Relaxed surfaces of Cs2K2Mg3F10 (I4/mmm)

Miller indices refer to the conventional cell with roughly a = 4.0 Å, c = 30.8 Å. A slab's termination, or an adsorbate's site, needn't be the most stable one. Unless it was free, the lattice is the bulk crystal's, which may come from another functional.

A (001) slab (2 Cs, 10 F, 2 K and 3 Mg atoms), relaxed in r2SCAN+rVV10:
17
Lattice="4.0388 0 0 0 4.0388 0 0 0 28.7654" pbc="T T F"
Cs 0 0 8.187
F 2.019 2.019 8.478
F 2.019 0 10.467
F 0 2.019 10.467
Mg 2.019 2.019 10.454
K 0 0 12.422
F 2.019 2.019 12.419
F 2.019 0 14.383
F 0 2.019 14.383
Mg 2.019 2.019 14.383
K 0 0 16.343
F 2.019 2.019 16.347
F 2.019 0 18.299
F 0 2.019 18.299
Mg 2.019 2.019 18.311
F 2.019 2.019 20.287
Cs 0 0 20.578

A (110) slab (8 Cs, 40 F, 8 K and 12 Mg atoms), relaxed in r2SCAN+rVV10:
68
Lattice="5.7117 0 0 -2.8559 15.2714 0 0 0 27.8034" pbc="T T F"
F 1.513 3.857 8.435
F -1.343 11.415 8.435
F 4.113 0 8.562
Cs 2.792 6.175 9.241
Cs -0.064 9.096 9.241
F -0.109 5.826 9.538
F 2.747 9.446 9.538
K 2.835 1.962 9.574
K -0.021 13.309 9.574
F -0.003 1.946 9.725
F 2.852 13.325 9.725
Mg 5.504 0 9.821
Mg 0.169 3.903 9.759
Mg 3.025 11.368 9.759
F 1.482 0 10.923
F 4.24 3.888 10.913
F 1.384 11.383 10.913
F 1.406 3.94 11.22
F -1.449 11.331 11.22
F 4.332 0 11.324
F 2.912 5.957 12.367
Cs 0.042 6.257 12.44
Cs 2.898 9.015 12.44
F 0.056 9.315 12.367
Mg 2.792 0 12.509
K -0.006 2.007 12.535
F 2.844 1.988 12.511
Mg 2.917 3.978 12.469
Mg 0.061 11.294 12.469
F -0.012 13.284 12.511
K 2.85 13.265 12.535
F 1.274 0 13.773
F 4.393 3.99 13.818
F 1.537 11.282 13.818
F 4.13 0 14.031
F 1.537 3.99 13.985
F -1.319 11.282 13.985
Mg 5.648 0 15.294
F -0.012 1.988 15.292
K 2.85 2.007 15.269
Mg 0.061 3.978 15.334
Mg 2.917 11.294 15.334
K -0.006 13.265 15.269
F 2.844 13.284 15.292
F 0.056 5.957 15.437
Cs 2.898 6.257 15.364
Cs 0.042 9.015 15.364
F 2.912 9.315 15.437
F 1.476 0 16.479
F 4.262 3.94 16.584
F 1.406 11.331 16.584
F 4.337 0 16.88
F 1.384 3.888 16.891
F -1.471 11.383 16.891
Mg 2.648 0 17.983
Mg 3.025 3.903 18.045
Mg 0.169 11.368 18.045
F 2.852 1.946 18.079
F -0.003 13.325 18.079
K -0.021 1.962 18.229
K 2.835 13.309 18.229
F 2.747 5.826 18.265
F -0.109 9.446 18.265
Cs -0.064 6.175 18.563
Cs 2.792 9.096 18.563
F 1.257 0 19.241
F 4.369 3.857 19.369
F 1.513 11.415 19.369

A (101) slab (12 Cs, 60 F, 12 K and 18 Mg atoms), relaxed in r2SCAN+rVV10 with the first 36 atoms held:
102
Lattice="8.0776 0 0 -2.0194 15.4043 0 0 0 28.3918" pbc="T T F"
Cs 0 8.471 12.194
Cs 4.039 8.471 12.194
F 2.019 10.727 12.492
F 6.058 10.727 12.492
K 0 12.665 12.749
K 4.039 12.665 12.749
F 2.019 14.61 13.006
F 6.058 14.61 13.006
K 2.019 1.151 13.263
K 6.058 1.151 13.263
F 0 3.089 13.519
F 4.039 3.089 13.519
Cs 2.019 5.345 13.818
Cs 6.058 5.345 13.818
F 2.019 8.485 14.233
F 6.058 8.485 14.233
F 0 10.462 14.494
Mg 2.019 10.452 14.493
F 4.039 10.462 14.494
Mg 6.058 10.452 14.493
F 2.019 12.398 14.75
F 6.058 12.398 14.75
F 0 14.345 15.008
Mg 2.019 14.345 15.008
F 4.039 14.345 15.008
Mg 6.058 14.345 15.008
F 0 0.888 15.265
F 4.039 0.888 15.265
Mg 0 2.835 15.523
F 2.019 2.824 15.521
Mg 4.039 2.835 15.523
F 6.058 2.824 15.521
F 0 4.801 15.783
F 4.039 4.801 15.783
Cs 0 7.941 16.198
Cs 4.039 7.941 16.198
Cs 0 9.5 7.996
F 1.925 11.432 8.557
F 6.152 11.432 8.557
K 4.039 13.082 8.901
K 0 13.225 8.968
F 2.013 15.155 9.097
F 6.065 15.155 9.096
K 2.019 1.594 9.433
K 6.059 1.581 9.424
F 0.001 3.577 9.525
F 4.038 3.574 9.529
Cs 2.028 5.724 9.64
Cs 6.049 5.721 9.638
F 1.94 8.943 10.115
F 6.138 8.943 10.115
Mg 2.042 10.927 10.458
Mg 6.036 10.927 10.458
F 0 10.968 10.539
F 4.039 10.967 10.547
F 2.028 12.91 10.828
F 6.049 12.91 10.828
Mg 2.027 14.855 11.04
Mg 6.051 14.855 11.04
F 0 14.883 11.073
F 4.039 14.878 11.059
F -0.002 1.421 11.312
F 4.041 1.419 11.313
Mg -0.001 3.372 11.516
F 2.02 3.38 11.518
Mg 4.04 3.37 11.519
F 6.058 3.381 11.516
F 0 5.371 11.657
F 4.039 5.37 11.661
F 2.041 10.193 16.469
F 6.038 10.193 16.469
K 0 12.155 16.735
K 4.037 12.15 16.743
F 2.02 14.064 16.955
F 6.057 14.064 16.957
K 2.024 0.625 17.267
K 6.053 0.624 17.267
F 0 2.507 17.485
F 4.039 2.54 17.485
Cs 1.957 4.796 18.033
Cs 6.12 4.796 18.032
F 0.001 9.962 18.438
Mg 2.009 9.995 18.395
Mg 6.068 9.991 18.395
F 2.098 8.069 18.536
F 5.984 8.065 18.533
F 4.04 9.967 18.569
F 2.012 11.879 18.804
F 6.067 11.873 18.806
F 0.001 13.795 18.927
Mg 2.019 13.827 18.873
F 4.039 13.786 18.929
Mg 6.06 13.816 18.873
F -0.002 0.279 19.321
F 4.041 0.3 19.295
Mg -0.001 2.212 19.429
Mg 4.039 2.253 19.414
F 2.033 2.184 19.469
F 6.045 2.185 19.469
F 0 4.03 19.928
F 4.039 4.129 19.915
Cs 4.043 7.078 20.411

A (112) slab (8 Cs, 40 F, 8 K and 12 Mg atoms), relaxed in r2SCAN+rVV10 with the first 28 atoms held:
68
Lattice="5.7117 0 0 0 15.5361 0 0 0 29.0488" pbc="T T F"
F 1.428 2.538 12.437
F 4.284 2.538 12.437
Mg 2.856 10.101 12.399
K 0 12.032 12.76
F 2.856 12.031 12.76
Mg 2.856 13.961 13.121
K 0 0.354 13.482
F 2.856 0.356 13.482
Mg 2.856 2.286 13.843
F 1.428 9.848 13.804
F 4.284 9.848 13.804
F 2.856 4.235 14.207
Cs 0 4.512 14.259
F 1.428 13.699 14.524
F 4.284 13.699 14.524
Cs 2.856 7.349 14.79
F 0 7.626 14.841
F 1.428 2.013 15.244
F 4.284 2.013 15.244
Mg 0 9.576 15.206
F 0 11.506 15.567
K 2.856 11.507 15.567
Mg 0 13.436 15.928
F 0 15.367 16.289
K 2.856 15.365 16.289
Mg 0 1.761 16.65
F 1.428 9.323 16.612
F 4.284 9.323 16.612
F 1.539 11.009 8.429
Cs 2.767 8.584 8.745
F 5.563 8.905 9.119
F 4.183 14.746 9.215
Mg 0.169 10.699 9.707
F 4.299 3.008 9.786
K 2.882 12.62 9.896
F 0.011 12.615 10.024
Mg 5.576 14.506 10.445
F 0.248 0.893 10.642
K 2.95 0.935 10.584
F 4.253 10.486 10.906
Mg 5.631 2.777 11.108
F 1.411 10.365 11.119
Cs 2.998 5.043 11.191
F 0.207 4.692 11.287
F 1.489 14.241 11.617
Cs 0.018 7.846 11.848
F 2.888 8.161 11.925
F 4.342 14.263 11.887
F 5.708 3.696 17.129
Cs 2.857 4.007 17.199
F 1.475 13.242 17.177
F 4.324 13.084 17.427
Cs 5.59 6.819 17.849
F 2.668 7.17 17.773
F 1.473 1.444 17.932
Mg 2.971 9.079 17.945
F 4.339 1.402 18.123
F 2.798 10.979 18.333
K 5.678 10.94 18.459
Mg 2.683 12.91 18.616
K 0.054 14.794 19.145
F 3.073 14.763 19.112
Mg 2.75 1.152 19.342
F 4.303 8.854 19.276
F 1.276 12.675 19.833
F 3.05 2.954 19.926
Cs 0.137 3.272 20.301
F 1.379 0.855 20.614

A (310) slab (16 Cs, 80 F, 16 K and 24 Mg atoms), relaxed in r2SCAN+rVV10 with the first 62 atoms held:
136
Lattice="12.7718 0 0 6.3859 15.2714 0 0 0 26.5974" pbc="T T F"
Mg 10.217 0 11.383
K 3.832 1.962 11.383
F 10.217 1.964 11.383
Mg 10.217 3.927 11.383
F 10.217 5.911 11.383
Cs 3.832 6.193 11.383
Cs 10.217 9.079 11.383
F 16.603 9.36 11.383
Mg 16.603 11.344 11.383
K 10.217 13.309 11.383
F 16.603 13.307 11.383
F 1.916 0 12.022
F 8.302 0 12.022
F 1.916 3.917 12.022
F 8.302 3.917 12.022
F 8.302 11.354 12.022
F 14.688 11.354 12.022
Mg 6.386 0 12.66
F 6.386 1.964 12.66
K 12.772 1.962 12.66
Mg 6.386 3.927 12.66
F 6.386 5.911 12.66
Cs 12.772 6.193 12.66
Cs 6.386 9.079 12.66
F 12.772 9.36 12.66
Mg 12.772 11.344 12.66
K 6.386 13.309 12.66
F 12.772 13.307 12.66
F 4.47 0 13.299
F 10.856 0 13.299
F 4.47 3.917 13.299
F 10.856 3.917 13.299
F 10.856 11.354 13.299
F 17.242 11.354 13.299
Mg 2.554 0 13.937
F 2.554 1.964 13.937
K 8.94 1.962 13.937
Mg 2.554 3.927 13.937
F 2.554 5.911 13.937
Cs 8.94 6.193 13.937
Cs 15.326 9.079 13.937
F 8.94 9.36 13.937
Mg 8.94 11.344 13.937
F 8.94 13.307 13.937
K 15.326 13.309 13.937
F 0.639 0 14.576
F 7.024 0 14.576
F 7.024 3.917 14.576
F 13.41 3.917 14.576
F 7.024 11.354 14.576
F 13.41 11.354 14.576
Mg 11.495 0 15.214
K 5.109 1.962 15.214
F 11.495 1.964 15.214
Mg 11.495 3.927 15.214
F 11.495 5.911 15.214
Cs 5.109 6.193 15.214
Cs 11.495 9.079 15.214
F 5.109 9.36 15.214
Mg 5.109 11.344 15.214
K 11.495 13.309 15.214
F 17.881 13.307 15.214
F 6.89 0 8.334
F 13.133 3.86 8.302
F 5.477 5.404 8.328
F 11.863 9.868 8.328
F 6.747 11.411 8.302
Cs 11.534 6.005 8.56
Cs 5.148 9.267 8.56
F 5.085 1.974 8.738
F 11.471 13.297 8.738
Mg 5.129 0 8.954
K 11.443 2.047 8.983
Mg 4.873 3.808 9.011
Mg 11.259 11.463 9.011
K 17.829 13.225 8.983
F 3.221 0 9.48
F 9.743 0 9.506
F 9.609 3.909 9.494
F 15.995 11.362 9.494
F 3.12 3.958 9.571
F 9.506 11.313 9.571
Cs 7.716 6.135 9.92
Cs 14.102 9.136 9.92
K 7.809 1.828 9.975
Mg 13.984 3.946 10.038
Mg 7.598 11.325 10.038
K 14.195 13.443 9.975
F 1.234 1.915 10.091
F 13.974 5.973 10.073
F 7.588 9.298 10.073
F 7.619 13.357 10.091
Mg 1.39 0 10.22
F 12.199 0 10.658
F 5.774 3.882 10.717
F 12.16 11.39 10.717
F 5.684 0 10.817
F 12.129 3.909 10.829
F 5.743 11.363 10.829
F 9.595 0 15.72
F 3.247 3.862 15.804
F 9.633 11.409 15.804
F 3.157 0 15.871
F 9.534 3.94 15.923
F 15.92 11.331 15.923
Mg 7.581 3.904 16.395
Mg 13.967 11.367 16.395
F 7.799 2.001 16.506
F 14.185 13.271 16.506
Mg 7.776 0 16.564
K 1.17 2.079 16.62
K 7.556 13.192 16.62
F 7.75 5.79 16.77
Cs 14.039 5.994 16.827
Cs 7.653 9.277 16.827
F 14.136 9.481 16.77
F 5.878 0 16.986
F 12.123 0 17.083
F 5.769 3.789 17.132
F 11.976 3.925 17.115
F 5.59 11.346 17.115
F 12.155 11.482 17.132
Mg 4.121 0 17.522
K 10.313 1.857 17.632
K 16.699 13.414 17.632
Mg 3.881 3.886 17.669
Mg 10.267 11.385 17.669
F 3.988 5.846 17.798
F 10.374 9.425 17.798
F 3.856 1.83 17.861
Cs 10.306 6.246 17.887
Cs 3.921 9.026 17.887
F 10.242 13.442 17.861
F 8.693 0 18.26
F 2.141 3.839 18.375
F 8.527 11.433 18.375

A (211) slab (12 Cs, 60 F, 12 K and 18 Mg atoms), relaxed in r2SCAN+rVV10 with the first 38 atoms held:
102
Lattice="9.031 0 0 2.7093 15.298 0 0 0 27.0829" pbc="T T F"
Cs 4.516 6.448 11.546
F 9.031 4.177 11.681
K 4.516 2.225 11.796
F 9.031 0.267 11.912
K 7.225 13.606 12.028
F 2.709 11.654 12.143
Cs 7.225 9.383 12.278
F 7.225 6.221 12.465
F 2.709 4.23 12.582
Mg 7.225 4.24 12.582
F 7.225 2.28 12.698
F 2.709 0.32 12.813
Mg 7.225 0.32 12.813
F 9.934 13.657 12.929
F 5.419 11.708 13.045
Mg 9.934 11.697 13.045
F 9.934 9.717 13.162
Cs 9.934 6.555 13.349
F 5.419 4.283 13.484
K 0.903 2.332 13.599
F 5.419 0.373 13.715
K 3.612 13.712 13.831
F 8.128 11.761 13.946
Cs 3.612 9.489 14.081
F 3.612 6.327 14.268
Mg 3.612 4.347 14.385
F 8.128 4.337 14.385
F 3.612 2.387 14.501
Mg 3.612 0.427 14.617
F 8.128 0.427 14.617
F 6.322 13.764 14.732
Mg 6.322 11.804 14.848
F 10.837 11.814 14.848
F 6.322 9.824 14.965
Cs 6.322 6.662 15.152
F 1.806 4.39 15.287
K 6.322 2.439 15.402
F 1.806 0.48 15.518
F 5.688 5.522 8.324
F 7.114 0.138 8.445
K 2.423 2.087 8.408
Cs 5.271 9.252 8.504
F 9.749 11.541 8.567
K 5.237 13.44 8.671
F 5.212 2.102 8.787
F 0.821 3.906 9.07
Mg 5.276 3.954 9.182
F 7.836 13.493 9.16
F 1.054 0.119 9.273
Mg 5.489 0.13 9.324
F 7.896 9.61 9.32
F 3.752 11.52 9.439
Cs 8.263 6.261 9.498
Mg 8.163 11.552 9.544
F 3.55 4.044 9.873
F 3.644 0.249 10.01
K 8.25 1.976 10.007
K 10.911 13.491 9.962
Cs 1.747 9.449 10.237
F 6.318 11.574 10.246
F 1.821 6.158 10.605
F 6.375 4.031 10.713
Mg 1.757 4.19 10.799
F 1.849 2.186 10.945
Mg 1.804 0.223 11.086
F 6.263 0.259 11.066
F 4.53 9.56 11.213
F 4.585 13.556 11.15
Mg 4.505 11.569 11.275
F 8.995 11.656 11.27
K 9.182 13.808 15.498
F 4.528 11.826 15.653
F 4.537 4.407 16.121
Cs 9.036 9.594 16.115
F 9.009 2.481 16.168
Mg 9.004 4.428 16.225
F 8.98 6.473 16.151
F 4.488 0.477 16.419
F 2.763 13.848 16.361
Mg 9.09 0.534 16.485
F 2.714 9.887 16.738
Mg 2.767 11.902 16.701
F 7.21 12.064 16.669
F 7.167 4.404 17.102
F 7.241 0.458 17.182
Cs 2.743 6.627 17.29
K 2.464 2.681 17.503
F 9.947 12.095 17.464
K 5.188 13.949 17.453
Mg 5.366 4.444 17.865
F 0.828 4.618 17.938
Mg 5.585 0.605 17.952
F 5.653 6.4 18.021
Cs 5.321 9.761 18.035
F 1.079 0.645 18.097
F 5.403 2.452 18.2
Mg 8.276 12.283 18.25
F 3.811 11.994 18.301
F 7.925 14.14 18.624
F 3.806 4.544 18.877
F 7.832 10.717 19.09
Cs 8.211 6.361 19.166
